Relaxed crystal structures

Li6TlSbO6 (R-3m), relaxed in r2SCAN:
{"group": "R-3m", "cell": {"a": 8.279, "c": 7.208}, "sites": [["Li", "18f", 0.3448, 0, 0], ["Tl", "3b", 0, 0, 0.5], ["Sb", "3a", 0, 0, 0], ["O", "18h", 0.1178, 0.8822, 0.153]]}

KAl2SbO6 (C2/m), relaxed in r2SCAN:
{"group": "C2/m", "cell": {"a": 5.056, "b": 8.744, "c": 6.639, "beta": 102.42}, "sites": [["K", "2d", 0, 0.5, 0.5], ["Al", "4g", 0, 0.3327, 0], ["Sb", "2a", 0, 0, 0], ["O", "4i", 0.7001, 0, 0.1513], ["O", "8j", 0.215, 0.1702, 0.1517]]}

K2CaSb4O12 (R-3), relaxed in r2SCAN:
{"group": "R-3", "cell": {"a": 5.326, "c": 33.372}, "sites": [["Ca", "3a", 0, 0, 0], ["K", "6c", 0, 0, 0.153], ["Sb", "6c", 0, 0, 0.4089], ["Sb", "6c", 0, 0, 0.7406], ["O", "18f", 0.633, -0.0023, 0.0423], ["O", "18f", 0.3983, 0.0031, 0.1088]]}

Na2CaSb4O12 (R-3), relaxed in r2SCAN:
{"group": "R-3", "cell": {"a": 5.285, "c": 31.032}, "sites": [["Ca", "3a", 0, 0, 0], ["Na", "6c", 0, 0, 0.1521], ["Sb", "6c", 0, 0, 0.4159], ["Sb", "6c", 0, 0, 0.7458], ["O", "18f", 0.6317, -0.0047, 0.0459], ["O", "18f", 0.3881, 0.0066, 0.1171]]}

Na2MgSb4O12 (R-3), relaxed in r2SCAN:
{"group": "R-3", "cell": {"a": 5.248, "c": 29.401}, "sites": [["Mg", "3a", 0, 0, 0], ["Na", "6c", 0, 0, 0.1512], ["Sb", "6c", 0, 0, 0.4114], ["Sb", "6c", 0, 0, 0.7408], ["O", "18f", 0.6525, -0.0051, 0.0406], ["O", "18f", 0.3911, 0.0071, 0.1145]]}

NaCaSb3O9 (R-3), relaxed in r2SCAN:
{"group": "R-3", "cell": {"a": 5.276, "c": 46.12}, "sites": [["Ca", "6c", 0, 0, 0.0543], ["Na", "6c", 0, 0, 0.1569], ["Sb", "6c", 0, 0, 0.3334], ["Sb", "6c", 0, 0, 0.4433], ["Sb", "6c", 0, 0, 0.7744], ["O", "18f", 0.3691, 0.0005, 0.0236], ["O", "18f", 0.6323, -0.0044, 0.0853], ["O", "18f", 0.3877, 0.0065, 0.1332]]}

NaCaSb3O9 (R-3), relaxed in PBEsol:
{"group": "R-3", "cell": {"a": 5.289, "c": 46.167}, "sites": [["Ca", "6c", 0, 0, 0.0541], ["Na", "6c", 0, 0, 0.1565], ["Sb", "6c", 0, 0, 0.3334], ["Sb", "6c", 0, 0, 0.4429], ["Sb", "6c", 0, 0, 0.774], ["O", "18f", 0.3684, 0.0005, 0.0238], ["O", "18f", 0.6335, -0.0045, 0.0847], ["O", "18f", 0.3887, 0.0066, 0.1331]]}

NaCaSb3O9 (R-3), relaxed in r2SCAN:
{"group": "R-3", "cell": {"a": 5.276, "c": 92.176}, "sites": [["Ca", "6c", 0, 0, 0.0272], ["Ca", "6c", 0, 0, 0.0816], ["Na", "6c", 0, 0, 0.1331], ["Na", "6c", 0, 0, 0.4758], ["Sb", "6c", 0, 0, 0.3333], ["Sb", "6c", 0, 0, 0.3877], ["Sb", "6c", 0, 0, 0.7211], ["Sb", "6c", 0, 0, 0.4416], ["Sb", "6c", 0, 0, 0.7761], ["Sb", "6c", 0, 0, 0.1677], ["O", "18f", 0.6313, 0, 0.0118], ["O", "18f", 0.3687, 0.0002, 0.0426], ["O", "18f", 0.6309, -0.0003, 0.0662], ["O", "18f", 0.3678, 0.0044, 0.0971], ["O", "18f", 0.6125, -0.0065, 0.1211], ["O", "18f", 0.6134, -0.0103, 0.5122]]}

NaCaSb3O9 (P-1), relaxed in r2SCAN:
{"group": "P-1", "cell": {"a": 9.074, "b": 9.196, "c": 7.103, "alpha": 96.47, "beta": 51.62, "gamma": 119.66}, "sites": [["Ca", "2i", 0.7067, -0.1076, 0.481], ["Na", "2i", 0.0215, 0.6536, 0.4582], ["Sb", "2i", 0.3431, 0.3389, -0.014], ["Sb", "2i", 0.6661, -0.0022, 0.0063], ["Sb", "2i", 0.9983, 0.6633, -0.0007], ["O", "2i", 0.0031, 0.8314, 0.2112], ["O", "2i", 0.3335, 0.4987, 0.2028], ["O", "2i", 0.67, 0.1656, 0.2078], ["O", "2i", 0.0036, 0.2052, 0.2082], ["O", "2i", 0.3406, 0.9019, 0.2238], ["O", "2i", 0.6715, 0.5468, 0.2131], ["O", "2i", 0.6295, 0.8341, 0.2126], ["O", "2i", -0.0298, 0.5034, 0.203], ["O", "2i", 0.3011, 0.1694, 0.1966]]}

CaSb2O6 (R3), no spin, relaxed in r2SCAN:
{"group": "R3", "cell": {"a": 5.276, "c": 16.263}, "sites": [["Ca", "3a", 0, 0, 0.357], ["Sb", "3a", 0, 0, 0.1657], ["Sb", "3a", 0, 0, 0.8441], ["O", "9b", 0.3221, 0.0517, 0.241], ["O", "9b", 0.6745, 0.9656, 0.7696]]}
